Relaxed structures: I4/mmm Sr2TiO4(001) on Fm-3m RbH(100)

5 cells of Sr2TiO4(001) on 4 of RbH(100), with [120] along [011]; the film is strained by −2.9% and −2.9% in the plane and +2.1% along its normal. The learned potential PET-MAD placed the film on the substrate, for up to three pairs of terminations. DFT then relaxed up to 6 Å on each side of the interface, with the rest of the substrate held and the rest of the film rigid, and the same atoms of each slab alone.

The interface (28 H, 60 O, 28 Rb, 30 Sr and 15 Ti atoms), relaxed in r2SCAN+rVV10:
161
Lattice="8.4297 0 0 0 8.4297 0 0 0 51.2" pbc="T T F"
Rb 4.214 4.213 6.841
Rb 8.428 4.213 6.841
Rb 4.214 8.428 6.841
Rb 8.428 8.428 6.841
H 2.102 2.103 6.915
H 6.317 2.103 6.915
H 2.102 6.318 6.915
H 6.317 6.318 6.915
H 4.213 0.002 9.806
H 8.427 0.002 9.806
Rb 2.117 2.116 9.821
Rb 6.332 2.116 9.821
H 4.213 4.217 9.806
H 8.427 4.217 9.806
Rb 2.117 6.33 9.821
Rb 6.332 6.33 9.821
Rb 0 0 12.801
Rb 4.215 0 12.801
H 2.107 2.107 12.801
H 6.322 2.107 12.801
Rb 0 4.215 12.801
Rb 4.215 4.215 12.801
H 2.107 6.322 12.801
H 6.322 6.322 12.801
H 0 0 15.781
H 4.215 0 15.781
Rb 2.107 2.107 15.781
Rb 6.322 2.107 15.781
H 0 4.215 15.781
H 4.215 4.215 15.781
Rb 2.107 6.322 15.781
Rb 6.322 6.322 15.781
Rb 0 0 18.762
Rb 4.215 0 18.762
H 2.107 2.107 18.762
H 6.322 2.107 18.762
Rb 0 4.215 18.762
Rb 4.215 4.215 18.762
H 2.107 6.322 18.762
H 6.322 6.322 18.762
H 8.414 0.027 21.727
Rb 2.103 2.122 21.737
Rb 6.357 2.106 21.715
H 4.239 4.161 21.706
H 8.409 4.197 21.677
Rb 2.115 6.312 21.705
Rb 6.344 6.287 21.74
H 4.268 0.023 21.77
H 1.957 6.521 24.479
Rb 4.171 3.896 24.649
Rb 0.273 0.334 24.715
Rb 8.255 4.384 24.662
Rb 4.544 8.194 24.661
H 6.427 2.005 24.844
H 1.954 2.456 24.805
H 6.034 5.978 24.792
O 0.855 0.954 27.524
O 4.252 2.752 27.515
O 7.691 4.406 27.5
O 5.898 7.829 27.529
Sr 6.745 1.887 27.596
Sr 1.757 3.49 27.631
Sr 5.175 5.326 27.646
O 2.623 6.077 27.582
Sr 0.069 6.899 27.71
Sr 3.369 0.197 27.763
O 7.63 0.182 29.546
Ti 0.872 1.025 29.538
O 5.097 1.041 29.538
O 2.571 1.873 29.501
O 0.049 2.713 29.505
Ti 4.268 2.735 29.51
O 5.953 3.57 29.496
Ti 7.646 4.394 29.516
O 0.891 5.249 29.541
Ti 2.588 6.073 29.512
O 6.796 6.093 29.487
Ti 5.946 7.79 29.529
O 3.418 4.396 29.567
O 4.269 6.935 29.562
O 1.735 7.771 29.552
Sr 3.418 0.184 31.435
Sr 6.781 1.879 31.425
Sr 1.745 3.565 31.427
Sr 5.102 5.251 31.427
Sr 0.056 6.922 31.431
O 7.627 4.399 31.543
O 0.888 1.042 31.556
O 4.27 2.716 31.557
O 2.577 6.085 31.587
O 5.957 7.775 31.562
O 3.42 0.188 33.915
O 6.791 1.873 33.915
O 1.734 3.559 33.915
O 5.105 5.245 33.915
O 0.048 6.931 33.915
Sr 0.892 1.032 34.049
Sr 4.264 2.718 34.049
Sr 7.636 4.404 34.049
Sr 2.578 6.09 34.049
Sr 5.95 7.776 34.049
Ti 3.421 0.188 35.942
O 7.633 0.187 35.943
O 5.106 1.031 35.943
O 2.575 1.873 35.943
Ti 6.793 1.874 35.942
O 0.048 2.717 35.943
Ti 1.735 3.56 35.942
O 5.947 3.559 35.943
O 3.42 4.403 35.943
O 0.889 5.245 35.943
Ti 5.107 5.246 35.942
O 6.791 6.089 35.943
Ti 0.049 6.932 35.942
O 4.261 6.931 35.943
O 1.734 7.774 35.943
Sr 0.892 1.032 37.834
Sr 4.264 2.718 37.834
Sr 7.636 4.404 37.834
Sr 2.578 6.09 37.834
Sr 5.949 7.776 37.834
O 3.42 0.189 37.971
O 6.792 1.875 37.971
O 1.734 3.561 37.971
O 5.106 5.247 37.971
O 0.048 6.932 37.971
O 0.887 1.03 40.336
O 4.259 2.716 40.336
O 7.631 4.402 40.336
O 2.573 6.088 40.336
O 5.945 7.774 40.336
Sr 3.421 0.19 40.467
Sr 6.793 1.876 40.467
Sr 1.735 3.562 40.467
Sr 5.107 5.248 40.467
Sr 0.049 6.934 40.467
O 7.631 0.186 42.364
Ti 0.891 1.032 42.377
O 5.1 1.029 42.365
O 2.574 1.872 42.364
O 0.042 2.715 42.365
Ti 4.263 2.718 42.377
O 5.946 3.558 42.364
O 3.414 4.401 42.365
Ti 7.635 4.404 42.377
O 0.888 5.244 42.364
Ti 2.577 6.09 42.377
O 6.786 6.087 42.365
O 4.26 6.93 42.364
O 1.728 7.773 42.365
Ti 5.949 7.776 42.377
Sr 3.422 0.191 44.221
Sr 6.794 1.877 44.221
Sr 1.736 3.563 44.221
Sr 5.108 5.249 44.221
Sr 0.05 6.935 44.221
O 0.887 1.029 44.358
O 4.259 2.715 44.358
O 7.631 4.401 44.358
O 2.573 6.087 44.358
O 5.945 7.773 44.358

The strained slab of I4/mmm Sr2TiO4(001) alone (60 O, 30 Sr and 15 Ti atoms), relaxed in r2SCAN+rVV10:
105
Lattice="8.4297 0 0 0 8.4297 0 0 0 30.24" pbc="T T F"
O 0.89 1.03 6.705
O 4.262 2.716 6.705
O 7.634 4.402 6.705
O 2.576 6.088 6.705
O 5.948 7.774 6.705
Sr 3.421 0.191 6.842
Sr 6.793 1.877 6.842
Sr 1.735 3.563 6.842
Sr 5.107 5.248 6.842
Sr 0.049 6.934 6.842
O 7.634 0.187 8.698
Ti 0.891 1.032 8.686
O 5.104 1.03 8.698
O 2.577 1.873 8.698
O 0.046 2.716 8.698
Ti 4.263 2.718 8.686
O 5.948 3.558 8.698
O 3.418 4.402 8.698
Ti 7.635 4.404 8.686
O 0.891 5.244 8.698
Ti 2.577 6.09 8.686
O 6.79 6.088 8.698
O 4.262 6.93 8.698
O 1.732 7.774 8.698
Ti 5.949 7.776 8.686
Sr 3.421 0.19 10.594
Sr 6.793 1.875 10.594
Sr 1.735 3.562 10.594
Sr 5.107 5.247 10.594
Sr 0.049 6.933 10.594
O 0.89 1.031 10.726
O 4.262 2.717 10.726
O 7.634 4.403 10.726
O 2.576 6.089 10.726
O 5.948 7.775 10.726
O 3.421 0.188 13.093
O 6.793 1.874 13.093
O 1.735 3.56 13.093
O 5.107 5.246 13.093
O 0.049 6.932 13.093
Sr 0.893 1.033 13.227
Sr 4.265 2.719 13.227
Sr 7.637 4.404 13.227
Sr 2.579 6.09 13.227
Sr 5.951 7.776 13.227
Ti 3.422 0.189 15.119
O 7.634 0.188 15.12
O 5.107 1.032 15.12
O 2.577 1.874 15.12
Ti 6.794 1.875 15.119
O 0.049 2.717 15.12
Ti 1.736 3.561 15.119
O 5.948 3.56 15.12
O 3.421 4.403 15.12
O 0.891 5.246 15.12
Ti 5.108 5.247 15.119
O 6.793 6.089 15.12
Ti 0.05 6.933 15.119
O 4.263 6.932 15.12
O 1.735 7.775 15.12
Sr 0.893 1.033 17.012
Sr 4.265 2.719 17.012
Sr 7.637 4.405 17.012
Sr 2.579 6.09 17.012
Sr 5.951 7.776 17.012
O 3.421 0.189 17.149
O 6.793 1.875 17.149
O 1.735 3.561 17.149
O 5.107 5.247 17.149
O 0.049 6.933 17.149
O 0.888 1.031 19.513
O 4.26 2.717 19.513
O 7.632 4.403 19.513
O 2.574 6.089 19.513
O 5.946 7.775 19.513
Sr 3.422 0.191 19.644
Sr 6.794 1.877 19.644
Sr 1.736 3.562 19.644
Sr 5.108 5.248 19.644
Sr 0.05 6.934 19.644
O 7.633 0.187 21.542
O 5.101 1.03 21.542
O 2.575 1.873 21.542
O 0.044 2.716 21.542
O 5.947 3.559 21.542
O 3.415 4.401 21.542
O 0.889 5.245 21.542
O 6.787 6.087 21.542
O 4.261 6.931 21.542
O 1.729 7.773 21.542
Ti 0.892 1.033 21.555
Ti 4.264 2.719 21.555
Ti 7.636 4.405 21.555
Ti 2.578 6.091 21.555
Ti 5.95 7.777 21.555
Sr 3.423 0.192 23.398
Sr 6.795 1.878 23.398
Sr 1.737 3.564 23.398
Sr 5.109 5.25 23.398
Sr 0.051 6.936 23.398
O 0.888 1.03 23.535
O 4.26 2.716 23.535
O 7.632 4.402 23.535
O 2.574 6.088 23.535
O 5.946 7.774 23.535
